Relaxed structures from a DFT study of a Ge dangling bond (backed by two Ge and one Si) near the interface of SiO2 on relaxed Si0.25Ge0.75(001)

They can include metastable forms and reference structures, such as a clean host or a free molecule. Learned potentials proposed many of the starting structures, and made any amorphous part.

A reaction's end (Ge70H4O72Si66), relaxed in HSE06:
212
Lattice="11.2212 0 0 0 11.2212 0 0.0683 0.5976 30.4881" pbc="T T T"
Ge 6.845 1.331 0.055
O 10.599 5.603 0.136
Ge 1.79 7.331 0.448
O 3.598 11.128 0.446
O 11.091 0.328 0.467
O 5.383 9.309 0.452
Si 6.704 6.391 0.741
Si 0.976 1.492 0.828
Si 4.875 4.77 0.751
Si 10.31 10.184 0.804
Si 9.653 4.521 0.897
Si 5.877 8.391 1.706
Si 2.796 0.396 1.804
H 9.194 10.467 1.791
Ge 5.785 2.841 1.886
Ge 2.976 5.757 1.893
Ge 0.274 8.519 1.982
Ge 7.946 0.499 2.11
Ge 11.061 3.058 2.113
Ge 8.324 5.758 2.34
Ge 4.192 1.646 3.316
Ge 4.306 7.278 3.287
Ge 1.622 10.051 3.318
Ge 1.462 4.418 3.351
Ge 9.874 7.287 3.421
Ge 6.985 9.851 3.355
Ge 9.686 1.626 3.508
Ge 7.005 4.19 3.584
Ge 0.016 0.136 4.719
Ge 5.538 0.114 4.722
Si 2.833 3.019 4.759
Ge 0.033 5.802 4.791
Ge 5.574 5.759 4.785
Si 2.929 8.638 4.757
Si 8.482 8.652 4.808
Si 8.437 2.97 5.004
Ge 1.427 1.601 6.115
Ge 1.479 7.242 6.13
Ge 7.075 7.184 6.127
Ge 6.993 1.505 6.194
Si 4.178 4.38 6.173
Si 9.865 4.398 6.217
Si 4.218 9.983 6.188
Si 9.854 9.997 6.172
Ge 5.645 8.603 7.54
Ge 2.824 0.169 7.553
Ge 0.033 2.991 7.568
Ge 5.587 2.978 7.556
Ge 2.825 5.786 7.566
Ge 8.46 5.784 7.58
Ge 0.027 8.61 7.561
Ge 8.461 11.361 7.582
Ge 4.196 1.594 9.009
Ge 9.84 1.59 8.995
Ge 1.441 4.371 9.004
Ge 7.049 4.35 8.985
Ge 4.227 7.21 8.976
Ge 9.83 7.213 9.008
Ge 1.443 9.986 9.011
Ge 7.055 9.964 9.002
Si 2.842 3.008 10.403
Si 8.467 2.984 10.381
Ge 5.608 5.766 10.379
Ge 11.214 5.75 10.4
Si 2.856 8.598 10.39
Si 8.433 8.601 10.399
Ge 5.632 11.389 10.399
Ge 11.238 11.389 10.422
Si 9.803 9.973 11.744
Ge 1.46 1.623 11.801
Ge 7.079 1.611 11.784
Si 9.817 4.34 11.775
Si 4.211 4.379 11.768
Ge 1.451 7.166 11.754
Ge 7.026 7.193 11.772
Si 4.235 9.973 11.754
Ge 8.42 5.733 13.143
Ge 11.179 8.553 13.085
Ge 11.236 3.022 13.216
Ge 5.654 3.064 13.156
Ge 2.824 5.727 13.203
Ge 5.581 8.583 13.189
Ge 2.905 11.396 13.151
Ge 8.479 11.377 13.181
Ge 1.39 9.965 14.417
Ge 4.338 1.617 14.576
Ge 9.836 1.612 14.631
Ge 9.832 7.1 14.55
Ge 4.133 7.199 14.638
Ge 7.082 9.931 14.576
Ge 1.443 4.356 14.726
Ge 6.996 4.466 14.681
Si 8.506 8.538 15.927
Si 2.654 8.606 15.92
Ge 0.083 11.359 15.942
Si 2.881 2.882 16.036
Si 8.426 3.026 15.987
Ge 5.755 11.379 15.993
Ge 11.234 5.829 16.131
Ge 5.564 5.926 16.137
Ge 3.766 10.385 17.024
Si 2.041 0.875 17.114
Si 10.308 9.527 17.1
Si 7.211 1.562 17.341
Si 0.823 7.846 17.256
Si 4.262 4.302 17.374
Si 7.063 7.39 17.422
Ge 9.908 4.21 17.483
H 10.93 3.164 17.958
O 8.403 0.917 18.3
O 7.759 6.28 18.371
Si 5.539 2.675 18.534
O 3.3 5.082 18.494
O 6.49 8.543 18.456
H 3.969 10.029 18.494
O 9.887 9.963 18.634
O 1.854 0.828 18.771
O 1.007 7.715 18.905
O 4.355 1.617 18.957
Si 8.885 5.502 19.224
Si 9.002 11.091 19.378
O 0.899 5.231 19.646
Si 2.925 1.599 19.71
Si 2.387 4.636 19.756
O 9.945 6.602 19.785
O 2.282 3.056 19.852
O 6.205 3.181 19.919
Si 6.651 9.156 19.948
Si 0.323 6.709 19.973
O 7.708 10.369 20.035
O 9.96 0.614 20.473
O 8.144 4.824 20.502
O 5.208 9.69 20.481
Si 6.704 4.263 20.985
O 7.136 8.005 20.996
O 5.581 5.422 21.056
O 3.188 1.004 21.171
O 2.988 5.138 21.153
O 3.978 7.517 21.285
O 0.667 7.154 21.481
Si 4.224 5.981 21.713
Si 4.425 9.003 21.731
Si 10.566 11.475 21.942
O 3.136 9.844 22.193
O 10.069 9.965 22.183
O 0.955 11.467 22.171
O 6.858 3.492 22.381
Si 2.562 11.356 22.366
Si 6.931 7.997 22.605
O 5.545 8.806 22.911
O 9.923 1.25 23.031
Si 0.5 6.9 23.063
O 6.88 6.488 23.162
O 4.206 5.822 23.319
O 11.002 5.487 23.366
O 8.152 8.676 23.357
Si 9.666 9.143 23.497
O 10.753 7.998 23.718
O 3.095 0.659 23.801
O 1.918 6.978 23.814
Si 6.575 3.047 23.9
O 5.212 2.206 24.042
O 7.738 2.026 24.347
Si 9.345 1.957 24.36
O 9.897 3.449 24.393
Si 3.201 6.295 24.498
Si 10.136 5.001 24.64
Si 7.159 5.918 24.655
O 6.549 4.418 24.781
O 8.758 5.82 24.822
O 9.645 10.049 24.797
Si 4.096 1.375 24.86
O 2.808 5.006 25.368
O 3.927 7.383 25.439
O 9.804 1.201 25.716
O 3.225 2.443 25.688
O 6.517 6.976 25.71
O 4.762 11.568 25.932
O 10.976 5.2 25.997
Si 10.211 10.892 26.006
O 0.601 10.745 26.11
Si 3.24 3.87 26.419
Si 5.184 7.588 26.437
O 5.224 9.153 26.853
O 4.667 4.19 27.095
Si 4.514 10.577 27.209
O 2.902 10.419 27.337
O 9.578 10.288 27.372
Si 1.431 11.019 27.477
O 2.204 3.823 27.631
Si 10.736 5.081 27.579
O 1.324 1.371 27.766
O 4.997 6.714 27.787
O 9.246 5.606 27.946
O 10.938 3.545 28.091
Si 5.252 5.173 28.229
O 6.82 4.795 28.33
O 0.607 6.047 28.293
Si 1.164 2.851 28.359
O 5.02 11.146 28.645
Si 10.329 9.728 28.682
O 0.652 10.249 28.675
O 10.412 8.136 28.838
Si 8.089 5.459 29.062
Si 0.225 7.057 29.499
O 4.557 4.982 29.674
O 7.554 6.852 29.745
O 1.504 2.8 29.928
O 9.56 10.329 29.969
O 8.705 4.512 30.24
Si 5.151 11.383 30.289
H 2.839 8.977 30.414
